Relaxed structures: YPt3Ge

In YPt3Ge, every Pt atom was replaced by Cu, Ag or Au. Each began in the structure of YPt3Ge, and the atoms and the lattice relaxed within its symmetry.

YPt3Ge (P4mm), relaxed in AM05 (VASP):
{"group": "P4mm", "cell": {"a": 3.993, "c": 5.709}, "sites": [["Ge", "1b", 0.5, 0.5, 0.6742], ["Pt", "1b", 0.5, 0.5, 0.0847], ["Pt", "2c", 0, 0.5, 0.4186], ["Y", "1a", 0, 0, 0.0054]]}

YPt3Ge (P4mm), relaxed in GAM (VASP):
{"group": "P4mm", "cell": {"a": 4.102, "c": 5.899}, "sites": [["Ge", "1b", 0.5, 0.5, 0.6624], ["Pt", "1b", 0.5, 0.5, 0.0704], ["Pt", "2c", 0, 0.5, 0.4152], ["Y", "1a", 0, 0, 0.0383]]}

YPt3Ge (P4mm), relaxed in r2SCAN+SOC (our DFT code):
{"group": "P4mm", "cell": {"a": 4.027, "c": 5.718}, "sites": [["Ge", "1b", 0.5, 0.5, 0.674], ["Pt", "1b", 0.5, 0.5, 0.0843], ["Pt", "2c", 0, 0.5, 0.4211], ["Y", "1a", 0, 0, 0.001]]}

YCu3Ge (P4mm), relaxed in PBEsol (our DFT code):
{"group": "P4mm", "cell": {"a": 3.971, "c": 5.048}, "sites": [["Cu", "1b", 0.5, 0.5, 0.1486], ["Cu", "2c", 0, 0.5, 0.4207], ["Ge", "1b", 0.5, 0.5, 0.6871], ["Y", "1a", 0, 0, 0.9244]]}

YCu3Ge (P4mm), relaxed in AM05 (VASP):
{"group": "P4mm", "cell": {"a": 3.974, "c": 5.049}, "sites": [["Cu", "1b", 0.5, 0.5, 0.149], ["Cu", "2c", 0, 0.5, 0.4214], ["Ge", "1b", 0.5, 0.5, 0.6874], ["Y", "1a", 0, 0, 0.9223]]}

YCu3Ge (P4mm), relaxed in GAM (VASP):
{"group": "P4mm", "cell": {"a": 4.057, "c": 5.214}, "sites": [["Cu", "1b", 0.5, 0.5, 0.1486], ["Cu", "2c", 0, 0.5, 0.4239], ["Ge", "1b", 0.5, 0.5, 0.693], ["Y", "1a", 0, 0, 0.9121]]}

YCu3Ge (P4mm), relaxed in r2SCAN+SOC (our DFT code):
{"group": "P4mm", "cell": {"a": 4.008, "c": 5.063}, "sites": [["Cu", "1b", 0.5, 0.5, 0.1507], ["Cu", "2c", 0, 0.5, 0.4205], ["Ge", "1b", 0.5, 0.5, 0.6861], ["Y", "1a", 0, 0, 0.9237]]}

YCu3Ge (P4mm), relaxed in HSE06 (our DFT code):
{"group": "P4mm", "cell": {"a": 4.096, "c": 4.987}, "sites": [["Cu", "1b", 0.5, 0.5, 0.1538], ["Cu", "2c", 0, 0.5, 0.4236], ["Ge", "1b", 0.5, 0.5, 0.6852], ["Y", "1a", 0, 0, 0.9154]]}

YCu3Ge (P4mm), relaxed in rev-vdW-DF2 (CP2K):
{"group": "P4mm", "cell": {"a": 4.015, "c": 5.153}, "sites": [["Cu", "1b", 0.5, 0.5, 0.1461], ["Cu", "2c", 0, 0.5, 0.4194], ["Ge", "1b", 0.5, 0.5, 0.6892], ["Y", "1a", 0, 0, 0.9274]]}

YAg3Ge (P4mm), relaxed in PBEsol (our DFT code):
{"group": "P4mm", "cell": {"a": 4.062, "c": 5.985}, "sites": [["Ag", "1b", 0.5, 0.5, 0.1279], ["Ag", "2c", 0, 0.5, 0.4369], ["Ge", "1b", 0.5, 0.5, 0.7149], ["Y", "1a", 0, 0, 0.8848]]}

YAg3Ge (P4mm), relaxed in AM05 (VASP):
{"group": "P4mm", "cell": {"a": 4.063, "c": 5.985}, "sites": [["Ag", "1b", 0.5, 0.5, 0.1284], ["Ag", "2c", 0, 0.5, 0.4373], ["Ge", "1b", 0.5, 0.5, 0.7152], ["Y", "1a", 0, 0, 0.8832]]}

YAg3Ge (P4mm), relaxed in GAM (VASP):
{"group": "P4mm", "cell": {"a": 4.138, "c": 6.465}, "sites": [["Ag", "1b", 0.5, 0.5, 0.1301], ["Ag", "2c", 0, 0.5, 0.4401], ["Ge", "1b", 0.5, 0.5, 0.7252], ["Y", "1a", 0, 0, 0.866]]}

YAg3Ge (P4mm), relaxed in r2SCAN+SOC (our DFT code):
{"group": "P4mm", "cell": {"a": 4.094, "c": 6.099}, "sites": [["Ag", "1b", 0.5, 0.5, 0.1312], ["Ag", "2c", 0, 0.5, 0.4368], ["Ge", "1b", 0.5, 0.5, 0.7205], ["Y", "1a", 0, 0, 0.8763]]}

YAg3Ge (P4mm), relaxed in HSE06 (our DFT code):
{"group": "P4mm", "cell": {"a": 4.121, "c": 6.12}, "sites": [["Ag", "1b", 0.5, 0.5, 0.1307], ["Ag", "2c", 0, 0.5, 0.4392], ["Ge", "1b", 0.5, 0.5, 0.721], ["Y", "1a", 0, 0, 0.8715]]}

YAu3Ge (P4mm), unstable to distortion according to a learned potential, relaxed in PBEsol (our DFT code):
{"group": "P4mm", "cell": {"a": 4.158, "c": 5.709}, "sites": [["Au", "1b", 0.5, 0.5, 0.1144], ["Au", "2c", 0, 0.5, 0.4371], ["Ge", "1b", 0.5, 0.5, 0.694], ["Y", "1a", 0, 0, 0.9189]]}

YAu3Ge (P4mm), unstable to distortion according to a learned potential, relaxed in AM05 (VASP):
{"group": "P4mm", "cell": {"a": 4.158, "c": 5.69}, "sites": [["Au", "1b", 0.5, 0.5, 0.1151], ["Au", "2c", 0, 0.5, 0.4374], ["Ge", "1b", 0.5, 0.5, 0.6937], ["Y", "1a", 0, 0, 0.9179]]}

YAu3Ge (P4mm), unstable to distortion according to a learned potential, relaxed in GAM (VASP):
{"group": "P4mm", "cell": {"a": 4.253, "c": 5.98}, "sites": [["Au", "1b", 0.5, 0.5, 0.123], ["Au", "2c", 0, 0.5, 0.4444], ["Ge", "1b", 0.5, 0.5, 0.7064], ["Y", "1a", 0, 0, 0.8833]]}

YAu3Ge (P4mm), unstable to distortion according to a learned potential, relaxed in r2SCAN+SOC (our DFT code):
{"group": "P4mm", "cell": {"a": 4.201, "c": 5.684}, "sites": [["Au", "1b", 0.5, 0.5, 0.1143], ["Au", "2c", 0, 0.5, 0.4376], ["Ge", "1b", 0.5, 0.5, 0.6915], ["Y", "1a", 0, 0, 0.9204]]}

YAu3Ge (P4mm), unstable to distortion according to a learned potential, relaxed in HSE06 (our DFT code):
{"group": "P4mm", "cell": {"a": 4.254, "c": 5.628}, "sites": [["Au", "1b", 0.5, 0.5, 0.1154], ["Au", "2c", 0, 0.5, 0.4382], ["Ge", "1b", 0.5, 0.5, 0.6875], ["Y", "1a", 0, 0, 0.9221]]}

YCu3Ge (P4mm), held on the lattice of YPt3Ge, relaxed in r2SCAN (our DFT code):
{"group": "P4mm", "cell": {"a": 4.032, "c": 5.732}, "sites": [["Cu", "1b", 0.5, 0.5, 0.1469], ["Cu", "2c", 0, 0.5, 0.4222], ["Ge", "1b", 0.5, 0.5, 0.6894], ["Y", "1a", 0, 0, 0.9208]]}

YCu3Ge (P4mm), held on the lattice of YPt3Ge, relaxed in PBEsol (our DFT code):
{"group": "P4mm", "cell": {"a": 3.999, "c": 5.722}, "sites": [["Cu", "1b", 0.5, 0.5, 0.143], ["Cu", "2c", 0, 0.5, 0.4218], ["Ge", "1b", 0.5, 0.5, 0.6907], ["Y", "1a", 0, 0, 0.9241]]}

YCu3Ge (P4mm), held on the lattice of YPt3Ge, relaxed in AM05 (VASP):
{"group": "P4mm", "cell": {"a": 3.993, "c": 5.71}, "sites": [["Cu", "1b", 0.5, 0.5, 0.143], ["Cu", "2c", 0, 0.5, 0.4231], ["Ge", "1b", 0.5, 0.5, 0.6916], ["Y", "1a", 0, 0, 0.9205]]}

YCu3Ge (P4mm), held on the lattice of YPt3Ge, relaxed in GAM (VASP):
{"group": "P4mm", "cell": {"a": 4.103, "c": 5.9}, "sites": [["Cu", "1b", 0.5, 0.5, 0.1413], ["Cu", "2c", 0, 0.5, 0.4232], ["Ge", "1b", 0.5, 0.5, 0.696], ["Y", "1a", 0, 0, 0.9179]]}

YCu3Ge (P4mm), held on the lattice of YPt3Ge, relaxed in r2SCAN+SOC (our DFT code):
{"group": "P4mm", "cell": {"a": 4.027, "c": 5.718}, "sites": [["Cu", "1b", 0.5, 0.5, 0.1467], ["Cu", "2c", 0, 0.5, 0.4221], ["Ge", "1b", 0.5, 0.5, 0.6895], ["Y", "1a", 0, 0, 0.9211]]}

YCu3Ge (P4mm), held on the lattice of YPt3Ge, relaxed in HSE06 (our DFT code):
{"group": "P4mm", "cell": {"a": 4.023, "c": 5.731}, "sites": [["Cu", "1b", 0.5, 0.5, 0.1453], ["Cu", "2c", 0, 0.5, 0.43], ["Ge", "1b", 0.5, 0.5, 0.6977], ["Y", "1a", 0, 0, 0.8986]]}
